Relaxed point defects in MgGa2TeSe3 (P1)

Each is one defect in a periodic cell, named by the atoms that it adds and removes. Nearby atoms may have rearranged, and its site needn't be the most stable one. Unless it was free, the lattice is the bulk crystal's, which may come from another functional.

Mg in place of one Se atom (Ga14Mg8Se20Te7, charge -2), relaxed in r2SCAN+rVV10:
49
Lattice="-8.8215 -2.9946 -5.4063 -8.94 -2.9652 5.5723 -5.7902 11.5298 0.0928" pbc="T T T"
Mg -14.404 8.467 -5.17
Se -10.184 1.381 -3.799
Te -12.905 4.157 -3.799
Se -16.074 7.019 -3.803
Ga -14.992 0.042 -2.671
Ga -8.471 0.011 -2.702
Ga -14.569 5.688 -2.496
Ga -8.788 5.707 -2.547
Se -16.268 -1.68 -1.574
Se -9.94 -1.574 -1.57
Se -13.375 -4.426 -1.468
Se -13.391 1.447 -1.513
Se -7.023 1.475 -1.442
Se -10.069 4.119 -1.359
Se -7.28 7.249 -1.414
Se -16.014 4.168 -1.299
Se -13.137 7.187 -1.262
Se -10.046 9.773 -1.205
Se -4.329 4.186 -1.045
Mg -12.237 -0.673 -0.61
Ga -14.346 -2.485 -0.085
Mg -17.76 -0.359 -0.019
Mg -5.812 -0.265 0.03
Ga -8.781 -2.943 0.054
Ga -20.527 2.668 0.092
Ga -14.597 2.794 0.071
Mg -11.672 5.497 0.053
Mg -17.655 5.646 0.058
Mg -5.991 5.716 0.175
Ga -8.616 8.536 0.2
Ga -8.891 2.416 0.333
Ga -2.66 2.837 0.259
Te -15.698 -4.286 1.498
Se -7.502 -1.513 1.529
Se -19.112 4.074 1.49
Se -7.613 4.395 1.511
Te -16.01 1.201 1.587
Se -13.363 4.198 1.586
Te -11.207 0.515 1.658
Te -4.287 1.432 1.739
Te -16.193 7.305 1.698
Te -10.065 7.001 1.765
Mg -13.809 -0.618 2.558
Ga -12.058 2.599 2.873
Ga -11.798 8.595 2.895
Ga -12.218 -2.689 3.062
Se -10.5 4.122 4.001
Se -13.184 7.012 4.142
Se -10.332 -1.565 4.445

Mg in place of one Se atom (Ga14Mg8Se20Te7, charge +1, atomic moments summing to 0.6 μB), loosely relaxed in r2SCAN+rVV10:
49
Lattice="-8.8215 -2.9946 -5.4063 -8.94 -2.9652 5.5723 -5.7902 11.5298 0.0928" pbc="T T T"
Se -10.42 1.297 -3.988
Te -7.075 -1.572 -3.811
Te -12.901 4.174 -3.751
Se -16.143 7.097 -3.821
Ga -8.831 -0.01 -2.714
Ga -8.796 5.784 -2.551
Ga -14.691 -0.18 -2.51
Ga -14.625 5.733 -2.517
Se -10.12 -1.597 -1.4
Se -16.035 4.116 -1.381
Se -7.331 7.311 -1.372
Se -13.332 -4.359 -1.314
Se -16.115 -1.696 -1.27
Se -13.276 1.388 -1.33
Se -7.319 1.526 -1.337
Se -10.124 4.179 -1.335
Se -13.164 7.219 -1.297
Se -10.083 9.967 -1.337
Ga -3.092 2.923 -0.094
Mg -11.71 -0.158 -0.002
Mg -17.838 -0.313 0.051
Mg -5.908 -0.187 0.065
Ga -14.588 2.863 0.078
Mg -17.638 5.523 0.092
Mg -11.754 5.581 0.126
Ga -14.712 -3.009 0.154
Ga -20.499 2.711 0.16
Ga -8.769 2.855 0.162
Ga -14.529 8.594 0.173
Ga -8.686 8.682 0.156
Mg -6.111 5.941 0.35
Se -13.231 -1.584 1.577
Se -7.492 -1.504 1.583
Te -16.066 1.304 1.631
Se -19.189 4.152 1.627
Se -13.371 4.238 1.582
Se -7.408 4.209 1.628
Te -10.157 1.308 1.712
Te -4.183 1.271 1.678
Te -15.931 7.02 1.702
Te -10.057 7.114 1.721
Ga -11.761 -3.006 2.96
Ga -12.191 2.568 3.025
Ga -11.767 8.651 2.964
Mg -14.058 0.21 3.39
Se -10.552 4.183 4.073
Se -10.426 -1.436 4.164
Se -13.128 7.063 4.185
Mg -14.72 8.508 5.62

Mg in place of one Se atom (Ga14Mg8Se20Te7, charge +3, atomic moments summing to 0.4 μB), loosely relaxed in r2SCAN+rVV10:
49
Lattice="-8.8215 -2.9946 -5.4063 -8.94 -2.9652 5.5723 -5.7902 11.5298 0.0928" pbc="T T T"
Mg -14.267 7.871 -4.903
Te -7.273 -1.496 -3.915
Se -10.383 1.443 -3.814
Te -13.062 4.153 -3.764
Se -16.335 7.046 -3.769
Ga -14.673 -0.025 -2.717
Ga -8.816 5.741 -2.57
Ga -8.929 0.002 -2.543
Ga -14.815 5.622 -2.473
Se -10.275 -1.657 -1.386
Se -7.413 1.45 -1.355
Se -10.183 4.14 -1.367
Se -7.359 7.26 -1.373
Se -13.346 -4.385 -1.329
Se -13.338 1.416 -1.328
Se -16.151 4.028 -1.278
Se -13.344 7.185 -1.319
Se -10.252 9.842 -1.263
Se -16.071 -1.549 -1.24
Mg -11.974 -0.304 -0.034
Mg -5.942 -0.087 0.046
Ga -2.702 3.029 -0.004
Mg -11.823 5.573 0.029
Mg -5.906 5.631 0.002
Ga -14.717 -3.043 0.122
Ga -8.904 -2.983 0.06
Ga -8.719 2.881 0.07
Ga -8.706 8.55 0.137
Ga -14.683 2.782 0.184
Mg -17.714 5.45 0.167
Mg -17.752 -0.155 0.256
Ga -20.511 2.655 0.252
Te -10.356 1.366 1.526
Te -4.128 1.378 1.531
Se -7.503 -1.582 1.586
Se -13.387 4.268 1.6
Se -7.493 4.3 1.569
Se -13.461 -1.597 1.654
Se -19.289 4.147 1.716
Te -10.113 7.025 1.681
Te -15.995 1.257 1.813
Te -15.952 6.985 1.851
Ga -12.271 -3.406 2.578
Ga -11.948 2.914 2.976
Ga -11.72 8.557 3.002
Mg -8.988 -0.219 3.275
Se -13.206 1.223 4.131
Se -10.371 4.311 4.141
Se -13.106 6.949 4.152

Mg in place of one Te atom (Ga14Mg8Se21Te6, charge +2), relaxed in r2SCAN+rVV10:
49
Lattice="-8.8215 -2.9946 -5.4063 -8.94 -2.9652 5.5723 -5.7902 11.5298 0.0928" pbc="T T T"
Se -10.196 1.27 -3.886
Te -12.978 4.116 -3.784
Se -16.292 7.084 -3.783
Ga -8.337 -0.017 -2.923
Mg -11.72 8.833 -2.886
Ga -14.674 5.684 -2.62
Ga -8.756 5.721 -2.524
Ga -14.865 -0.171 -2.436
Se -9.847 -1.558 -1.645
Se -4.332 -1.405 -1.41
Se -13.384 1.415 -1.371
Se -7.22 1.555 -1.419
Se -10.162 4.163 -1.362
Se -13.159 7.233 -1.352
Se -16.033 4.184 -1.326
Se -7.372 7.301 -1.329
Se -16.285 -1.733 -1.191
Se -13.725 -4.351 -0.953
Mg -11.771 -0.276 -0.278
Ga -8.729 -2.822 0.04
Mg -17.652 5.648 0.02
Mg -17.825 -0.164 0.106
Mg -5.944 0 0.142
Ga -20.614 2.641 0.148
Ga -14.642 2.826 0.143
Ga -8.751 2.767 0.06
Ga -2.868 2.923 0.141
Mg -11.731 5.542 0.125
Mg -5.941 5.585 0.065
Ga -8.761 8.578 0.168
Ga -15.164 -2.98 0.616
Se -13.387 -1.493 1.473
Te -10.223 1.22 1.541
Se -19.146 4.112 1.535
Se -7.514 -1.434 1.584
Se -13.36 4.24 1.623
Se -7.506 4.192 1.584
Te -16.044 1.295 1.697
Te -15.971 7.142 1.669
Te -4.199 1.361 1.794
Te -10.161 7.156 1.776
Ga -11.888 -2.788 2.771
Ga -11.868 2.775 2.872
Ga -11.867 8.713 3.034
Se -10.425 4.363 4.042
Se -10.469 -1.369 4.14
Se -13.209 1.254 4.217
Se -13.203 7.051 4.217
Mg -15.169 8.172 5.284

Mg in place of one Te atom (Ga14Mg8Se21Te6, charge +4), relaxed in r2SCAN+rVV10:
49
Lattice="-8.8215 -2.9946 -5.4063 -8.94 -2.9652 5.5723 -5.7902 11.5298 0.0928" pbc="T T T"
Se -10.374 1.381 -4.026
Te -12.965 4.135 -3.781
Se -16.279 7.097 -3.837
Ga -14.75 5.629 -2.672
Ga -14.755 0.014 -2.621
Ga -8.692 5.667 -2.546
Mg -11.44 8.287 -2.381
Ga -9.299 0.32 -2.238
Se -13.331 -4.455 -1.375
Se -16.133 -1.67 -1.438
Se -10.316 -1.635 -1.401
Se -7.45 1.513 -1.432
Se -16.062 4.093 -1.367
Se -10.183 4.179 -1.389
Se -7.363 7.325 -1.395
Se -4.361 -1.413 -1.327
Se -13.297 1.449 -1.337
Se -13.374 7.176 -1.234
Ga -14.35 -2.664 -0.297
Ga -2.932 2.917 -0.002
Mg -5.875 5.67 -0.031
Mg -17.696 -0.21 0.066
Mg -11.91 -0.115 0.128
Mg -6.064 -0.008 0.11
Ga -20.587 2.621 0.135
Ga -14.645 2.822 0.139
Ga -8.774 2.941 0.133
Mg -11.826 5.479 0.114
Mg -17.553 5.56 0.06
Ga -8.864 -2.801 0.161
Ga -8.726 8.559 0.166
Se -19.075 4.043 1.503
Se -7.464 4.38 1.542
Se -13.555 -1.545 1.611
Se -7.556 -1.435 1.616
Te -4.246 1.405 1.614
Te -15.993 1.231 1.689
Te -10.132 1.339 1.662
Se -13.413 4.244 1.655
Te -10.144 7.055 1.672
Te -15.995 7.081 1.767
Ga -11.928 -2.872 2.789
Ga -11.881 2.835 2.896
Ga -11.824 8.632 2.864
Se -10.504 -1.394 4.066
Se -13.258 1.241 4.098
Se -10.386 4.335 4.07
Se -13.103 7.087 4.203
Mg -15.171 8.107 5.163

Mg in place of one Te atom (Ga14Mg8Se21Te6, charge -2), relaxed in r2SCAN+rVV10:
49
Lattice="-8.8215 -2.9946 -5.4063 -8.94 -2.9652 5.5723 -5.7902 11.5298 0.0928" pbc="T T T"
Se -16.173 7.116 -4.025
Se -10.162 1.094 -3.871
Te -12.996 4.218 -3.813
Mg -12.295 9.205 -3.221
Ga -8.498 -0.565 -2.754
Ga -8.835 5.745 -2.607
Ga -14.728 5.791 -2.643
Ga -14.781 -0.159 -2.457
Se -13.282 -4.353 -1.486
Se -4.48 -1.489 -1.514
Se -13.288 1.433 -1.351
Se -7.521 1.493 -1.378
Se -10.199 4.197 -1.353
Se -7.389 7.229 -1.373
Se -10.327 -1.681 -1.316
Se -16.019 4.211 -1.303
Se -13.294 7.281 -1.295
Se -16.048 -1.757 -1.188
Mg -6.053 -0.018 -0.027
Mg -17.684 5.643 0.044
Mg -11.835 5.592 0.043
Ga -8.926 -2.891 0.146
Mg -17.752 -0.396 0.125
Mg -11.803 -0.159 0.068
Ga -20.612 2.797 0.141
Ga -14.643 2.788 0.126
Ga -8.691 2.91 0.138
Ga -2.811 2.912 0.068
Mg -5.924 5.636 0.071
Ga -8.782 8.627 0.071
Mg -17.531 -5.874 0.279
Ga -14.756 -3.341 0.44
Se -7.488 -1.51 1.53
Se -13.357 -1.44 1.59
Te -4.264 1.376 1.592
Se -19.272 4.246 1.607
Se -13.354 4.221 1.61
Te -10.129 7.041 1.64
Te -16.085 1.263 1.674
Te -10.127 1.352 1.694
Se -7.421 4.338 1.691
Te -16.05 7.04 1.816
Ga -11.935 -2.819 2.872
Ga -11.853 2.834 2.939
Ga -11.718 8.662 2.907
Se -13.16 7.083 4.067
Se -10.419 -1.496 4.211
Se -13.218 1.291 4.217
Se -10.403 4.315 4.207

Mg in place of one Te atom (Ga14Mg8Se21Te6, charge -4), relaxed in r2SCAN+rVV10:
49
Lattice="-8.8215 -2.9946 -5.4063 -8.94 -2.9652 5.5723 -5.7902 11.5298 0.0928" pbc="T T T"
Mg -14.489 8.496 -5.132
Se -10.269 1.141 -3.917
Te -12.927 4.166 -3.804
Se -15.996 7.051 -3.631
Mg -12.314 8.894 -3.337
Ga -8.294 -0.464 -3.052
Ga -8.756 5.699 -2.56
Ga -14.812 -0.107 -2.524
Ga -14.505 5.761 -2.425
Se -4.91 -1.295 -1.954
Se -10.141 -1.626 -1.362
Se -13.282 1.443 -1.388
Se -7.519 1.562 -1.373
Se -7.391 7.224 -1.394
Se -13.414 -4.351 -1.291
Se -16.129 -1.647 -1.305
Se -10.205 4.21 -1.293
Se -15.923 4.159 -1.23
Se -13.074 7.232 -1.077
Mg -11.734 -0.182 -0.083
Mg -6.105 -0.033 -0.077
Mg -17.652 5.627 -0.01
Mg -5.926 5.724 0.014
Ga -8.806 9.094 -0.021
Mg -17.815 -0.394 0.088
Ga -20.619 2.756 0.116
Ga -2.861 2.862 0.078
Ga -8.869 -2.877 0.156
Ga -14.632 2.704 0.183
Ga -8.698 2.912 0.154
Mg -11.652 5.598 0.318
Ga -15.092 -3.222 0.611
Se -13.344 -1.325 1.437
Se -7.458 -1.513 1.578
Te -4.304 1.315 1.605
Se -19.171 4.134 1.551
Se -7.423 4.405 1.623
Te -16.093 1.15 1.677
Te -10.151 1.313 1.666
Se -13.348 4.158 1.656
Te -9.976 7.16 1.744
Te -16.09 7.078 1.79
Ga -12.084 -2.801 2.746
Ga -11.869 2.756 2.96
Ga -11.686 8.63 2.965
Se -13.203 7.039 4.072
Se -10.528 -1.621 4.246
Se -13.257 1.242 4.226
Se -10.42 4.288 4.151

Mg in place of one Te atom (Ga14Mg8Se21Te6, charge +1, atomic moments summing to 0.6 μB), relaxed in r2SCAN+rVV10:
49
Lattice="-8.8215 -2.9946 -5.4063 -8.94 -2.9652 5.5723 -5.7902 11.5298 0.0928" pbc="T T T"
Se -10.158 1.165 -3.859
Se -16.28 7.112 -3.877
Te -13.003 4.17 -3.788
Mg -12.078 9.234 -3.022
Ga -8.534 -0.351 -2.7
Ga -14.712 5.737 -2.619
Ga -8.808 5.782 -2.558
Ga -14.811 -0.176 -2.449
Se -10.209 -1.668 -1.364
Se -4.391 -1.437 -1.408
Se -7.368 1.476 -1.434
Se -10.172 4.181 -1.395
Se -13.249 7.317 -1.373
Se -13.328 -4.329 -1.342
Se -13.351 1.42 -1.336
Se -16.035 4.192 -1.317
Se -7.361 7.281 -1.34
Se -16.14 -1.791 -1.207
Mg -11.866 -0.212 -0.004
Mg -11.79 5.594 0.009
Ga -8.837 -2.879 0.14
Mg -17.736 -0.313 0.144
Mg -5.99 0.013 0.103
Ga -14.634 2.837 0.148
Ga -8.743 2.81 0.051
Ga -2.846 2.964 0.106
Mg -17.64 5.611 0.087
Mg -5.924 5.595 0.059
Ga -8.773 8.587 0.11
Ga -20.542 2.705 0.214
Ga -14.839 -3.267 0.35
Se -13.455 -1.569 1.548
Se -7.484 -1.485 1.583
Te -10.181 1.318 1.622
Se -7.464 4.207 1.587
Se -19.255 4.25 1.64
Se -13.333 4.283 1.604
Te -16.074 1.329 1.699
Te -4.205 1.393 1.675
Te -10.112 7.061 1.675
Te -15.979 7.059 1.818
Ga -11.922 -2.832 2.822
Ga -11.836 2.868 2.916
Ga -11.709 8.698 2.929
Se -10.482 -1.368 4.106
Se -13.194 1.3 4.186
Se -10.355 4.35 4.166
Se -13.063 7.127 4.222
Mg -15.087 8.209 5.223

Mg in place of one Te atom (Ga14Mg8Se21Te6, charge +3, atomic moments summing to 0.4 μB), relaxed in r2SCAN+rVV10:
49
Lattice="-8.8215 -2.9946 -5.4063 -8.94 -2.9652 5.5723 -5.7902 11.5298 0.0928" pbc="T T T"
Se -10.228 1.235 -3.933
Te -13.003 4.137 -3.785
Se -16.313 7.092 -3.835
Ga -8.768 -0.157 -2.577
Ga -14.783 0.008 -2.613
Ga -14.768 5.649 -2.64
Mg -11.827 8.684 -2.65
Ga -8.783 5.714 -2.527
Se -16.163 -1.665 -1.416
Se -10.253 -1.686 -1.391
Se -4.396 -1.42 -1.37
Se -7.38 1.478 -1.435
Se -10.205 4.147 -1.406
Se -7.393 7.313 -1.38
Se -13.372 -4.455 -1.31
Se -13.332 1.463 -1.342
Se -16.083 4.112 -1.331
Se -13.343 7.173 -1.248
Ga -14.395 -2.65 -0.243
Mg -11.806 -0.099 -0.005
Ga -2.874 2.951 0.043
Mg -5.905 5.652 -0.028
Mg -17.735 -0.238 0.124
Mg -6.024 0.009 0.123
Ga -8.769 2.848 0.056
Mg -17.593 5.543 0.127
Mg -11.786 5.501 0.09
Ga -8.773 8.57 0.139
Ga -8.873 -2.859 0.159
Ga -20.589 2.652 0.178
Ga -14.649 2.834 0.158
Se -7.496 4.327 1.504
Se -13.481 -1.476 1.568
Se -7.546 -1.457 1.593
Se -19.204 4.139 1.598
Se -13.385 4.264 1.648
Te -16.049 1.29 1.709
Te -10.139 1.332 1.66
Te -4.228 1.427 1.651
Te -10.143 7.065 1.699
Te -16 7.059 1.81
Ga -11.934 -2.863 2.793
Ga -11.862 2.85 2.908
Ga -11.836 8.639 2.884
Se -10.51 -1.391 4.073
Se -13.224 1.262 4.136
Se -10.382 4.35 4.12
Se -13.124 7.103 4.238
Mg -15.151 8.175 5.242

Mg in place of one Te atom (Ga14Mg8Se21Te6, charge -1, atomic moments summing to 0.4 μB), relaxed in r2SCAN+rVV10:
49
Lattice="-8.8215 -2.9946 -5.4063 -8.94 -2.9652 5.5723 -5.7902 11.5298 0.0928" pbc="T T T"
Mg -8.69 -2.903 -5.303
Se -16.215 7.109 -3.969
Se -10.164 1.111 -3.869
Te -13.011 4.204 -3.815
Mg -12.256 9.252 -3.16
Ga -8.546 -0.546 -2.696
Ga -14.738 5.76 -2.631
Ga -8.837 5.766 -2.593
Ga -14.79 -0.17 -2.464
Se -13.256 -4.337 -1.504
Se -4.434 -1.48 -1.464
Se -7.477 1.478 -1.411
Se -10.194 4.189 -1.379
Se -7.382 7.245 -1.363
Se -10.35 -1.681 -1.297
Se -13.317 1.419 -1.328
Se -16.041 4.187 -1.318
Se -13.293 7.296 -1.341
Se -16.05 -1.767 -1.18
Mg -6.033 -0.006 0.014
Mg -17.673 5.644 0.042
Mg -11.819 5.608 0.01
Ga -8.919 -2.896 0.137
Mg -17.748 -0.379 0.128
Mg -11.869 -0.192 0.099
Ga -14.646 2.815 0.134
Ga -8.716 2.859 0.088
Ga -2.819 2.943 0.061
Mg -5.92 5.611 0.053
Ga -8.765 8.625 0.073
Ga -20.6 2.78 0.159
Ga -14.753 -3.397 0.371
Se -7.491 -1.511 1.529
Se -13.39 -1.561 1.612
Te -4.241 1.391 1.596
Se -19.265 4.254 1.614
Se -13.342 4.261 1.597
Se -7.442 4.275 1.628
Te -10.115 7.063 1.633
Te -16.094 1.298 1.68
Te -10.143 1.34 1.671
Te -16.005 7.013 1.813
Ga -11.881 -2.858 2.881
Ga -11.839 2.865 2.917
Ga -11.717 8.679 2.912
Se -10.407 -1.452 4.19
Se -13.202 1.301 4.176
Se -10.387 4.344 4.192
Se -13.152 7.148 4.153

Ga in place of one Se atom (Ga15Mg7Se20Te7, charge +1), relaxed in r2SCAN+rVV10:
49
Lattice="-8.8215 -2.9946 -5.4063 -8.94 -2.9652 5.5723 -5.7902 11.5298 0.0928" pbc="T T T"
Te -7.034 -1.762 -3.957
Te -12.997 4.129 -3.771
Se -16.191 7.023 -3.776
Se -10.286 1.24 -3.685
Ga -8.683 -0.334 -2.674
Ga -14.947 -0.168 -2.573
Ga -8.758 5.719 -2.574
Ga -14.685 5.668 -2.455
Se -7.203 1.264 -1.479
Se -16.434 -1.701 -1.443
Se -10.17 -1.712 -1.4
Se -13.598 1.446 -1.396
Se -10.141 4.128 -1.381
Se -7.308 7.228 -1.382
Se -13.459 -4.265 -1.279
Se -16.132 4.195 -1.18
Se -13.259 7.182 -1.204
Se -10.052 9.892 -1.219
Mg -11.311 0.547 -1.053
Mg -5.808 5.624 -0.052
Ga -8.653 2.825 -0.006
Mg -5.842 11.301 0.022
Ga -14.944 -2.814 0.103
Mg -5.87 -0.315 0.133
Mg -11.742 5.578 0.126
Mg -17.812 -0.266 0.2
Ga -20.566 2.684 0.194
Ga -14.71 2.854 0.218
Ga -2.832 2.889 0.177
Mg -17.76 5.677 0.204
Ga -8.642 8.547 0.19
Ga -14.617 8.553 0.291
Te -10.171 1.186 1.39
Se -7.446 4.275 1.431
Se -7.532 -1.527 1.634
Se -19.196 4.081 1.646
Se -13.303 4.185 1.647
Te -15.985 1.168 1.738
Te -4.28 1.359 1.708
Te -10.07 7.071 1.777
Te -16.226 7.274 1.864
Ga -14.095 -1.642 2.159
Ga -11.756 2.753 2.833
Ga -11.774 8.648 3
Ga -12.066 -2.68 3.198
Se -13.102 1.18 4.146
Se -10.378 4.266 4.134
Se -13.145 6.989 4.134
Se -10.36 -1.375 4.307

Ga in place of one Se atom (Ga15Mg7Se20Te7, charge +3), relaxed in r2SCAN+rVV10:
49
Lattice="-8.8215 -2.9946 -5.4063 -8.94 -2.9652 5.5723 -5.7902 11.5298 0.0928" pbc="T T T"
Te -7.206 -1.656 -3.873
Se -16.212 7.13 -3.931
Se -10.264 1.423 -3.803
Te -13.03 4.138 -3.777
Ga -14.779 -0.12 -2.589
Ga -14.713 5.734 -2.573
Ga -8.822 5.681 -2.576
Ga -8.839 -0.113 -2.542
Se -10.242 -1.681 -1.359
Se -7.404 1.455 -1.391
Se -7.362 7.232 -1.413
Se -13.33 -4.388 -1.319
Se -16.177 -1.726 -1.27
Se -13.359 1.354 -1.328
Se -16.058 4.127 -1.335
Se -10.188 4.092 -1.332
Se -13.255 7.193 -1.291
Se -10.199 9.884 -1.279
Mg -11.934 -0.308 -0.001
Mg -5.916 -0.063 -0.006
Mg -5.964 5.664 0.037
Mg -17.734 -0.17 0.149
Ga -14.664 2.813 0.142
Ga -8.738 2.804 0.104
Mg -17.689 5.431 0.14
Mg -11.777 5.567 0.078
Ga -8.655 8.578 0.109
Ga -14.754 -3.107 0.151
Ga -20.562 2.703 0.247
Ga -14.621 8.537 0.163
Ga -3.129 3.315 0.438
Se -7.438 -1.551 1.532
Se -13.475 -1.616 1.626
Te -10.258 1.226 1.647
Se -13.329 4.203 1.615
Se -7.493 4.234 1.588
Te -15.995 1.249 1.735
Te -4.163 1.317 1.673
Se -19.257 4.123 1.708
Te -10.045 7.065 1.673
Te -15.924 6.978 1.83
Ga -12.236 -3.396 2.534
Ga -11.884 2.853 2.985
Ga -11.695 8.573 2.967
Ga -9.113 -0.665 3.466
Se -10.399 4.336 4.138
Se -13.111 7.014 4.129
Se -13.25 1.2 4.17
Mg -14.711 8.424 5.507

Ga in place of one Se atom (Ga15Mg7Se20Te7, charge +5), loosely relaxed in r2SCAN+rVV10:
49
Lattice="-8.8215 -2.9946 -5.4063 -8.94 -2.9652 5.5723 -5.7902 11.5298 0.0928" pbc="T T T"
Se -10.357 1.315 -3.854
Te -7.074 -1.671 -3.818
Se -16.158 7.142 -3.809
Te -12.878 4.206 -3.722
Ga -8.858 -0.196 -2.677
Ga -14.701 -0.118 -2.466
Ga -14.57 5.834 -2.51
Ga -8.886 5.898 -2.375
Se -13.294 -4.38 -1.364
Se -13.193 1.433 -1.396
Se -10.161 4.137 -1.36
Se -15.953 4.159 -1.372
Se -10.101 9.921 -1.36
Se -16.082 -1.708 -1.282
Se -10.191 -1.638 -1.315
Se -7.397 1.364 -1.262
Se -13.17 7.342 -1.29
Se -7.277 7.307 -1.321
Mg -17.853 -0.406 -0.014
Mg -11.74 -0.094 0.006
Ga -14.432 2.904 0.005
Mg -11.76 5.711 0.044
Ga -14.769 -3.166 0.062
Mg -5.858 -0.343 0.1
Mg -17.629 5.523 0.104
Ga -8.659 8.72 0.142
Ga -8.746 -2.922 0.155
Ga -20.555 2.819 0.244
Ga -8.754 2.968 0.17
Ga -2.541 2.494 0.388
Mg -6.489 6.284 0.851
Se -13.265 -1.666 1.545
Te -16.188 1.458 1.528
Se -7.514 -1.479 1.64
Se -13.363 4.334 1.641
Te -4.264 1.25 1.694
Te -10.098 1.313 1.734
Se -19.18 4.214 1.689
Te -15.961 7.04 1.742
Te -10.021 7.135 1.681
Se -7.506 4.197 1.764
Ga -11.458 3.316 2.541
Ga -15.07 -0.524 2.596
Ga -11.753 8.633 2.953
Ga -11.768 -3.055 3.067
Se -10.363 -1.387 4.108
Se -13.119 7.023 4.124
Se -10.287 4.461 4.209
Mg -14.689 8.414 5.58

Ga in place of one Se atom (Ga15Mg7Se20Te7, charge -1), relaxed in r2SCAN+rVV10:
49
Lattice="-8.8215 -2.9946 -5.4063 -8.94 -2.9652 5.5723 -5.7902 11.5298 0.0928" pbc="T T T"
Se -10.349 1.246 -3.97
Te -7.126 -1.617 -3.859
Te -13.026 4.127 -3.771
Se -16.22 7.068 -3.815
Ga -14.766 -0.184 -2.558
Ga -8.831 -0.046 -2.643
Ga -8.696 5.744 -2.583
Ga -14.708 5.677 -2.528
Se -10.188 -1.636 -1.39
Se -13.316 1.364 -1.37
Se -7.344 1.457 -1.406
Se -10.07 4.141 -1.41
Se -13.256 7.229 -1.37
Se -10.155 9.985 -1.359
Se -13.376 -4.451 -1.321
Se -16.131 -1.713 -1.251
Se -16.082 4.067 -1.341
Se -7.377 7.344 -1.323
Ga -3.004 2.863 -0.143
Mg -11.72 5.606 -0.095
Mg -11.825 -0.219 0.007
Mg -5.938 -0.14 0.047
Ga -14.576 2.829 0.109
Ga -8.742 2.76 0.1
Mg -17.695 5.464 0.113
Ga -8.766 8.696 0.116
Mg -5.816 11.391 0.054
Ga -14.698 -3.033 0.157
Mg -17.727 -0.261 0.19
Ga -20.526 2.655 0.211
Ga -14.593 8.561 0.164
Mg -6.262 5.707 0.274
Se -13.257 4.322 1.434
Se -13.327 -1.607 1.579
Se -7.5 -1.554 1.551
Te -10.193 1.286 1.629
Te -10.119 7.088 1.647
Te -4.219 1.276 1.669
Se -19.198 4.092 1.677
Se -7.634 4.164 1.748
Te -15.972 6.969 1.693
Te -15.866 1.275 1.775
Ga -11.836 -3.009 2.887
Ga -11.98 2.784 2.914
Ga -11.813 8.581 2.958
Se -10.404 -1.555 4.127
Se -10.37 4.305 4.158
Se -13.153 6.99 4.2
Ga -13.454 1.556 4.41

Ga in place of one Se atom (Ga15Mg7Se20Te7, charge -3), loosely relaxed in r2SCAN+rVV10:
49
Lattice="-8.8215 -2.9946 -5.4063 -8.94 -2.9652 5.5723 -5.7902 11.5298 0.0928" pbc="T T T"
Mg -14.345 8.437 -5.123
Te -13.101 3.994 -3.881
Se -16.147 7.028 -3.854
Se -10.265 1.352 -3.822
Ga -14.847 -0.127 -2.595
Ga -8.703 -0.033 -2.617
Ga -14.724 5.582 -2.573
Ga -8.828 5.72 -2.645
Se -16.158 -1.697 -1.373
Se -10.192 -1.573 -1.407
Se -10.151 4.109 -1.435
Se -19.217 6.9 -1.378
Se -13.298 7.173 -1.415
Se -7.396 7.263 -1.442
Se -13.359 1.319 -1.292
Se -7.325 1.475 -1.302
Se -16.119 4.091 -1.287
Se -10.04 10.085 -1.294
Mg -11.813 5.526 -0.098
Mg -6.107 5.455 -0.11
Ga -8.851 -2.967 0.002
Ga -14.124 -2.541 -0.035
Mg -17.794 -0.342 0.026
Ga -2.776 2.961 0.033
Mg -5.896 -0.126 0.121
Ga -14.637 2.793 0.13
Ga -8.771 2.792 0.115
Mg -17.777 5.514 0.117
Ga -8.697 8.651 0.081
Mg -12.063 -0.443 0.172
Ga -20.587 2.585 0.162
Se -7.486 -1.641 1.491
Te -10.216 1.266 1.534
Se -13.332 4.265 1.483
Te -10.113 6.99 1.52
Te -15.807 -4.253 1.635
Te -16.101 1.247 1.627
Se -19.316 4.084 1.634
Se -7.59 4.289 1.616
Te -4.207 1.348 1.72
Te -16.204 7.219 1.69
Se -13.293 -0.886 2.457
Ga -12.013 2.65 2.938
Ga -11.825 8.434 2.882
Ga -11.8 -2.638 3.172
Se -10.439 4.277 4.072
Ga -13.362 1.037 4.181
Se -13.233 6.922 4.179
Se -10.123 -1.51 4.412

Ga in place of one Se atom (Ga15Mg7Se20Te7, charge +2, atomic moments summing to 0.6 μB), relaxed in r2SCAN+rVV10:
49
Lattice="-8.8215 -2.9946 -5.4063 -8.94 -2.9652 5.5723 -5.7902 11.5298 0.0928" pbc="T T T"
Te -7 -1.74 -3.909
Te -12.992 4.105 -3.77
Se -16.191 7.033 -3.793
Se -10.3 1.239 -3.718
Ga -8.68 -0.285 -2.675
Ga -14.883 -0.149 -2.582
Ga -14.693 5.652 -2.484
Ga -8.773 5.693 -2.542
Se -16.342 -1.682 -1.384
Se -10.153 -1.695 -1.421
Se -7.234 1.298 -1.412
Se -13.54 1.434 -1.371
Se -10.152 4.1 -1.357
Se -7.32 7.234 -1.401
Se -13.414 -4.294 -1.303
Se -10.101 9.917 -1.259
Se -16.128 4.151 -1.217
Se -13.265 7.173 -1.234
Mg -11.252 0.567 -0.994
Mg -5.833 5.628 -0.045
Mg -5.835 11.329 0.019
Ga -14.902 -2.926 0.082
Ga -8.665 2.857 0.068
Mg -11.762 5.574 0.118
Mg -17.844 -0.272 0.176
Mg -5.883 -0.301 0.159
Ga -20.586 2.662 0.19
Ga -14.686 2.853 0.198
Ga -2.852 2.863 0.166
Mg -17.757 5.602 0.177
Ga -8.644 8.579 0.157
Ga -14.599 8.564 0.255
Te -10.14 1.187 1.469
Se -7.438 4.302 1.489
Se -7.543 -1.535 1.641
Se -19.191 4.04 1.641
Te -15.99 1.143 1.701
Te -4.255 1.333 1.718
Se -13.324 4.186 1.654
Te -10.068 7.091 1.738
Te -16.229 7.251 1.801
Ga -14.195 -1.324 2.3
Ga -11.788 2.743 2.834
Ga -11.784 8.627 2.989
Ga -12.024 -2.761 3.151
Se -13.153 1.139 4.13
Se -10.403 4.264 4.112
Se -13.157 6.994 4.141
Se -10.386 -1.375 4.261
